Relaxed surfaces of Hg2SnSiP4 (I-4)

Miller indices refer to the conventional cell with roughly a = 5.8 Å, c = 11.2 Å. A slab's termination, or an adsorbate's site, needn't be the most stable one. Unless it was free, the lattice is the bulk crystal's, which may come from another functional.

A (001) slab with Hg3Sn beyond the crystal's formula (Hg7P8Si2Sn3), relaxed in r2SCAN+rVV10:
20
Lattice="5.759 0 0 0 5.759 0 0 0 30.8943" pbc="T T F"
Hg 1.564 4.428 8.856
Sn 5.107 0.368 9.729
Hg 3.039 2.398 10.254
P 1.016 1.413 11.394
P 4.38 4.25 11.356
Si 5.655 2.911 12.647
Hg 2.72 5.669 12.72
P 4.295 1.587 13.908
P 1.149 4.169 14.019
Hg 5.643 0.103 15.448
Sn 2.747 2.855 15.446
P 4.043 4.475 16.872
P 1.462 1.332 16.989
Hg 5.552 2.92 18.179
Si 2.773 5.716 18.244
P 4.118 1.245 19.522
P 1.289 4.605 19.514
Hg 2.27 2.573 20.649
Sn 0.225 0.519 21.161
Hg 4.301 4.053 22.037

A (001) slab with Hg2Sn2 beyond the crystal's formula (Hg10P16Si4Sn6), relaxed in r2SCAN+rVV10:
36
Lattice="8.1445 0 0 0 8.1445 0 0 0 25.3562" pbc="T T F"
Sn 4.031 3.886 6.651
Hg 4.121 1.164 7.25
Sn 7.971 0.846 7.4
Hg 8.138 3.958 8.049
P 6.012 7.761 8.397
P 1.985 0.143 8.598
P 2.317 3.818 8.637
P 5.818 4.168 8.594
Hg 6.147 1.824 9.874
Si 2.112 1.93 9.939
Si 6.039 6.04 9.866
Hg 2.07 6.097 9.885
P 7.928 6.003 11.118
P 3.979 1.941 11.229
P 0.234 1.983 11.206
P 4.246 6.018 11.221
Hg 8.131 8.025 12.622
Hg 4.208 3.983 12.736
Sn 8.128 4.022 12.676
Sn 4.084 8.04 12.679
P 2.054 4.265 14.098
P 2.039 7.934 14.113
P 6.11 0.038 14.153
P 6.186 3.781 14.283
Hg 2.128 2.052 15.335
Si 2.068 6.093 15.415
Si 6.1 1.848 15.5
Hg 6.025 6.112 15.62
P 8.016 1.651 16.725
P 4.276 2.086 16.78
P 0.241 6.296 16.765
P 3.778 6.18 16.873
Hg 0.032 3.97 17.3
Sn 4.965 4.248 17.985
Hg 2.863 0.324 18.125
Sn 0.166 8.07 18.714

A (001) slab with HgP6SiSn2 beyond the crystal's formula (Hg3P10Si2Sn3), relaxed in r2SCAN+rVV10:
18
Lattice="5.759 0 0 0 5.759 0 0 0 28.319" pbc="T T F"
Sn 5.341 0.654 8.449
P 3.417 2.648 8.931
P 1.618 1.629 10.052
P 4.562 4.164 10.063
Si 0.262 2.926 11.349
Hg 2.951 5.672 11.461
P 4.636 1.575 12.551
P 1.451 4.174 12.787
Hg 0.044 0.049 14.135
Sn 3.15 2.885 14.149
P 1.827 1.223 15.509
P 4.439 4.428 15.72
Hg 0.344 2.767 16.816
Si 3.057 0.005 16.94
P 4.379 1.381 18.202
P 1.841 4.327 18.256
P 3.369 3.168 19.355
Sn 5.336 5.118 19.834

A (001) slab with HgP4Sn beyond the crystal's formula (Hg5P12Si2Sn3, net moment 1.9 μB), relaxed in r2SCAN+rVV10:
22
Lattice="5.759 0 0 0 5.759 0 0 0 28.319" pbc="T T F"
P 3.599 0.773 7.295
P 2.16 4.986 7.295
Sn 0 0 8.565
Hg 2.88 2.88 8.588
P 1.262 1.583 10.091
P 4.497 4.176 10.091
Hg 2.88 0 11.333
Si 0 2.88 11.407
P 4.429 1.566 12.673
P 1.33 4.193 12.673
Hg 0 0 14.159
Sn 2.88 2.88 14.159
P 1.566 1.33 15.646
P 4.193 4.429 15.646
Si 2.88 0 16.912
Hg 0 2.88 16.986
P 4.176 1.262 18.228
P 1.583 4.497 18.228
Hg 2.88 2.88 19.731
Sn 0 0 19.754
P 0.773 2.16 21.024
P 4.986 3.599 21.024

A (001) slab with Hg3P6Si beyond the crystal's formula (Hg5P10Si2Sn), relaxed in r2SCAN+rVV10:
18
Lattice="5.759 0 0 0 5.759 0 0 0 28.319" pbc="T T F"
P 5.317 0.246 8.831
Hg 3.409 2 9.132
P 0.992 1.42 10.043
P 4.332 4.37 10.091
Si 5.626 2.948 11.347
Hg 2.526 5.594 11.457
P 4.166 1.644 12.523
P 1.016 4.173 12.819
Hg 5.293 0.072 14.134
Sn 2.718 2.907 14.158
P 1.421 1.228 15.479
P 3.972 4.411 15.76
Hg 0.035 2.797 16.816
Si 2.615 0.057 16.955
P 4.176 1.21 18.206
P 1.22 4.55 18.245
Hg 3.613 3.598 19.155
P 5.319 5.55 19.459
